Relaxed structures from a DFT study of NH3 adsorbed on InP(100)-(2×2), ending in P dimers with one H each

They can include metastable forms and reference structures, such as a clean host or a free molecule. Learned potentials proposed many of the starting structures, and made any amorphous part.

A slab (H11In32NP40), relaxed in r2SCAN+rVV10 with the first 36 atoms held:
84
Lattice="11.7716 0 0 0 11.7716 0 0 0 31" pbc="T T F"
H 9.888 3.954 5
H 4.827 4.875 5
H 4.002 9.84 5
H 10.713 10.761 5
P 0.841 0.858 5.992
P 7.988 2.084 5.992
P 6.727 6.744 5.992
P 2.102 7.97 5.992
P 9.548 3.659 6.342
P 5.167 5.169 6.342
P 3.662 9.545 6.342
P 11.052 11.055 6.342
In 8.865 0.208 7.516
In 11.735 2.735 7.516
In 6.096 2.969 7.502
In 8.619 5.86 7.502
In 2.979 6.093 7.516
In 5.849 8.621 7.516
In 0.21 8.854 7.502
In 2.733 11.746 7.502
P 4.414 1.472 8.81
P 10.3 7.357 8.81
P 1.472 4.414 8.851
P 7.357 10.3 8.851
P 7.357 4.414 9.139
P 1.472 10.3 9.139
P 10.3 1.472 9.177
P 4.414 7.357 9.177
In 0 0 10.48
In 5.886 0 10.48
In 2.943 2.943 10.48
In 8.829 2.943 10.48
In 0 5.886 10.48
In 5.886 5.886 10.48
In 2.943 8.829 10.48
In 8.829 8.829 10.48
P 10.255 4.475 11.942
P 10.361 10.224 11.944
P 4.355 10.373 11.941
P 1.54 1.425 11.967
P 7.285 1.53 11.953
P 4.456 4.349 11.958
P 7.433 7.299 11.956
P 1.412 7.402 11.952
In 5.885 8.842 13.229
In 8.828 11.755 13.227
In 0.034 2.991 13.274
In 2.899 5.838 13.283
In 2.971 0.008 13.593
In 5.857 2.937 13.59
In 8.873 5.887 13.581
In 11.758 8.807 13.58
P 10.323 1.456 14.598
P 4.424 7.338 14.602
P 7.325 10.333 14.629
P 1.371 4.506 14.746
P 7.382 4.401 15.126
P 1.489 10.275 15.132
P 4.402 1.484 15.185
P 10.309 7.359 15.161
In 11.721 0.231 16.322
In 8.923 2.668 16.321
In 2.66 3.036 16.343
In 5.838 6.122 16.317
In 3.043 8.559 16.336
In 8.572 8.907 16.284
In 6.132 11.719 16.378
In 0.152 5.895 16.621
P 3.708 5.151 17.523
P 5.194 9.533 17.524
P 9.553 11.045 17.496
P 11.06 3.587 17.574
P 6.761 7.97 17.845
P 8.007 0.845 17.879
P 0.866 2.042 17.886
P 2.2 6.739 17.934
N 10.618 6.873 18.638
H 9.614 6.729 18.695
H 10.771 7.876 18.687
H 4.08 4.818 18.849
H 9.888 10.709 18.832
H 10.655 3.796 18.917
H 4.852 9.826 18.866
H 11.037 6.475 19.472

A slab (H11In32NP40), relaxed in r2SCAN+rVV10 with the first 36 atoms held:
84
Lattice="11.7716 0 0 0 11.7716 0 0 0 31" pbc="T T F"
H 9.888 3.954 5
H 4.827 4.875 5
H 4.002 9.84 5
H 10.713 10.761 5
P 0.841 0.858 5.992
P 7.988 2.084 5.992
P 6.727 6.744 5.992
P 2.102 7.97 5.992
P 9.548 3.659 6.342
P 5.167 5.169 6.342
P 3.662 9.545 6.342
P 11.052 11.055 6.342
In 8.865 0.208 7.516
In 11.735 2.735 7.516
In 6.096 2.969 7.502
In 8.619 5.86 7.502
In 2.979 6.093 7.516
In 5.849 8.621 7.516
In 0.21 8.854 7.502
In 2.733 11.746 7.502
P 4.414 1.472 8.81
P 10.3 7.357 8.81
P 1.472 4.414 8.851
P 7.357 10.3 8.851
P 7.357 4.414 9.139
P 1.472 10.3 9.139
P 10.3 1.472 9.177
P 4.414 7.357 9.177
In 0 0 10.48
In 5.886 0 10.48
In 2.943 2.943 10.48
In 8.829 2.943 10.48
In 0 5.886 10.48
In 5.886 5.886 10.48
In 2.943 8.829 10.48
In 8.829 8.829 10.48
P 4.475 4.337 11.944
P 10.256 4.476 11.942
P 4.357 10.377 11.942
P 1.534 1.419 11.966
P 7.296 1.515 11.953
P 7.433 7.299 11.956
P 1.396 7.414 11.953
P 10.349 10.242 11.958
In 2.93 5.858 13.226
In 5.902 8.86 13.228
In 8.849 0.016 13.283
In 11.752 2.937 13.274
In 2.968 0.006 13.593
In 5.874 2.924 13.579
In 8.861 5.875 13.58
In 11.744 8.825 13.59
P 1.487 4.392 14.647
P 4.381 7.391 14.579
P 10.209 1.572 14.7
P 7.376 10.291 14.651
P 7.355 4.407 15.11
P 1.458 10.314 15.135
P 4.44 1.454 15.182
P 10.314 7.332 15.176
In 5.803 6.142 16.243
In 11.675 0.281 16.307
In 2.999 8.584 16.337
In 2.711 2.99 16.363
In 0.277 5.795 16.361
In 8.591 8.873 16.356
In 6.157 11.675 16.377
In 8.821 2.795 16.582
P 3.681 5.173 17.495
P 5.17 9.51 17.523
P 9.575 11.016 17.525
P 11.117 3.644 17.577
P 6.723 7.932 17.843
P 7.998 0.764 17.938
P 0.88 2.057 17.887
P 2.12 6.73 17.878
H 6.823 3.965 18.63
N 7.827 4.11 18.592
H 7.977 5.114 18.654
H 4.053 4.873 18.83
H 9.941 10.677 18.85
H 10.876 4.015 18.924
H 4.842 9.816 18.865
H 8.214 3.686 19.43
